Relaxed structures: P63/mmc Hf(10-11) on F-43m AlAs(110)

5 cells of Hf(10-11) on 4 of AlAs(110), with [1-543] along [1-1-1]; the film is strained by +0.7% and −1.1% in the plane and +0.1% along its normal. The learned potential PET-MAD placed the film on the substrate, for up to three pairs of terminations. DFT then relaxed up to 6 Å on each side of the interface, with the rest of the substrate held and the rest of the film rigid, and the same atoms of each slab alone.

The interface (Al36As36Hf50), relaxed in r2SCAN+rVV10:
122
Lattice="8.0146 5.6672 0 -8.0146 5.6672 0 0 0 43.2" pbc="T T F"
As -2.008 4.08 7.459
As 2 4.08 7.459
As -2.008 9.747 7.459
As 2 9.747 7.459
Al -4.011 5.238 8.139
Al -0.003 5.238 8.139
Al 4.004 5.238 8.139
Al -0.003 10.905 8.139
Al -2.003 2.849 9.581
Al 2.004 2.849 9.581
Al -2.003 8.516 9.581
Al 2.004 8.516 9.581
As -0.001 1.425 9.694
As -4.008 7.093 9.694
As -0.001 7.093 9.694
As 4.007 7.093 9.694
As -2.003 4.222 11.658
As 2.005 4.222 11.658
Al -4.006 5.653 11.698
Al 0.002 5.652 11.698
Al 4.009 5.652 11.698
As -2.003 9.889 11.658
As 2.004 9.889 11.658
Al 0.001 11.32 11.698
As 0 1.417 13.68
Al -2.004 2.834 13.68
Al 2.004 2.834 13.68
As -4.007 7.084 13.68
As 0 7.084 13.68
As 4.007 7.084 13.68
Al -2.004 8.501 13.68
Al 2.004 8.501 13.68
Al 0 0 15.684
As -6.011 4.25 15.684
As -2.004 4.25 15.684
As 2.004 4.25 15.684
As 6.011 4.25 15.684
Al -4.007 5.667 15.684
Al 0 5.667 15.684
Al 4.007 5.667 15.684
As 0 1.417 17.688
Al -2.004 2.834 17.688
Al 2.004 2.834 17.688
As -4.007 7.084 17.688
As 0 7.084 17.688
As 4.007 7.084 17.688
Al -2.004 8.501 17.688
Al 2.004 8.501 17.688
Al 0 5.575 19.602
Al 0 0.041 19.719
As -2.031 4.227 19.727
As 2.031 4.227 19.727
As -6.022 4.267 19.675
As 6.022 4.267 19.675
Al -4.022 5.67 19.686
Al 4.021 5.669 19.685
As 0 7.07 21.494
Al -2.016 8.449 21.608
Al 2.015 8.449 21.608
As 0 1.479 21.729
As -4.049 7.078 21.697
As 4.049 7.078 21.696
Al -2.002 2.897 21.816
Al 2.002 2.897 21.817
Al -0.002 5.961 23.605
Al 0 0.001 23.682
As -1.954 9.694 23.66
As 1.953 9.694 23.66
Al -4.221 5.774 23.77
Al 4.221 5.774 23.769
As -1.947 4.21 23.979
As 1.947 4.21 23.98
Hf -0.001 2.201 25.735
Hf -3.172 2.28 25.781
Hf 3.171 2.28 25.781
Hf -1.603 7.89 25.812
Hf 1.604 7.89 25.812
Hf -6.305 5.351 26.05
Hf 6.308 5.352 26.051
Hf 0.004 5.246 26.214
Hf -3.16 5.388 26.321
Hf 3.164 5.387 26.322
Hf 0.001 9.182 28.118
Hf -4.838 3.46 28.155
Hf -1.599 3.458 28.234
Hf 1.6 3.458 28.234
Hf 4.839 3.459 28.155
Hf 0.003 0.869 28.565
Hf -4.806 6.549 28.6
Hf 4.811 6.549 28.6
Hf -1.547 6.583 28.643
Hf 1.553 6.583 28.644
Hf -6.411 4.781 30.616
Hf -3.205 4.781 30.616
Hf 0.001 4.781 30.616
Hf 3.207 4.781 30.616
Hf 6.413 4.781 30.616
Hf -1.597 2.172 31.032
Hf 1.609 2.172 31.032
Hf -3.2 7.839 31.032
Hf 0.006 7.839 31.032
Hf 3.212 7.839 31.032
Hf 0.003 0.388 33.03
Hf -4.806 6.055 33.03
Hf -1.6 6.055 33.03
Hf 1.606 6.055 33.03
Hf 4.812 6.055 33.03
Hf -3.189 3.451 33.517
Hf 0.016 3.451 33.517
Hf 3.222 3.451 33.517
Hf -1.587 9.119 33.517
Hf 1.619 9.119 33.517
Hf -1.592 1.575 35.392
Hf 1.613 1.575 35.392
Hf -3.195 7.242 35.392
Hf 0.011 7.242 35.392
Hf 3.216 7.242 35.392
Hf -4.795 4.693 35.771
Hf -1.589 4.693 35.771
Hf 1.617 4.693 35.771
Hf 4.822 4.693 35.771
Hf 0.014 10.36 35.771

The strained slab of P63/mmc Hf(10-11) alone (Hf50), relaxed in r2SCAN+rVV10:
50
Lattice="8.0146 5.6672 0 -8.0146 5.6672 0 0 0 23.04" pbc="T T F"
Hf 0.011 2.174 6.549
Hf -4.798 7.841 6.549
Hf -1.592 7.841 6.549
Hf 1.614 7.841 6.549
Hf 4.82 7.841 6.549
Hf -6.4 5.287 6.954
Hf -3.194 5.287 6.954
Hf 0.012 5.287 6.954
Hf 3.218 5.287 6.954
Hf 6.424 5.287 6.954
Hf -4.798 3.428 8.868
Hf -1.592 3.428 8.868
Hf 1.614 3.428 8.868
Hf 4.819 3.428 8.868
Hf 0.011 9.095 8.868
Hf 0.012 0.838 9.292
Hf -4.796 6.505 9.292
Hf -1.591 6.505 9.292
Hf 1.615 6.505 9.292
Hf 4.821 6.505 9.292
Hf -6.402 4.776 11.313
Hf -3.196 4.776 11.313
Hf 0.01 4.776 11.313
Hf 3.216 4.776 11.313
Hf 6.422 4.776 11.313
Hf -1.588 2.166 11.729
Hf 1.618 2.166 11.729
Hf -3.191 7.833 11.729
Hf 0.015 7.833 11.729
Hf 3.221 7.833 11.729
Hf 0.012 0.382 13.728
Hf -4.796 6.049 13.728
Hf -1.591 6.049 13.728
Hf 1.615 6.049 13.728
Hf 4.821 6.049 13.728
Hf -3.18 3.446 14.214
Hf 0.026 3.446 14.214
Hf 3.232 3.445 14.214
Hf -1.577 9.113 14.214
Hf 1.629 9.113 14.214
Hf -1.583 1.569 16.089
Hf 1.623 1.569 16.089
Hf -3.186 7.236 16.089
Hf 0.02 7.236 16.089
Hf 3.226 7.236 16.089
Hf -4.786 4.687 16.468
Hf -1.58 4.687 16.468
Hf 1.626 4.687 16.468
Hf 4.832 4.687 16.468
Hf 0.023 10.354 16.468
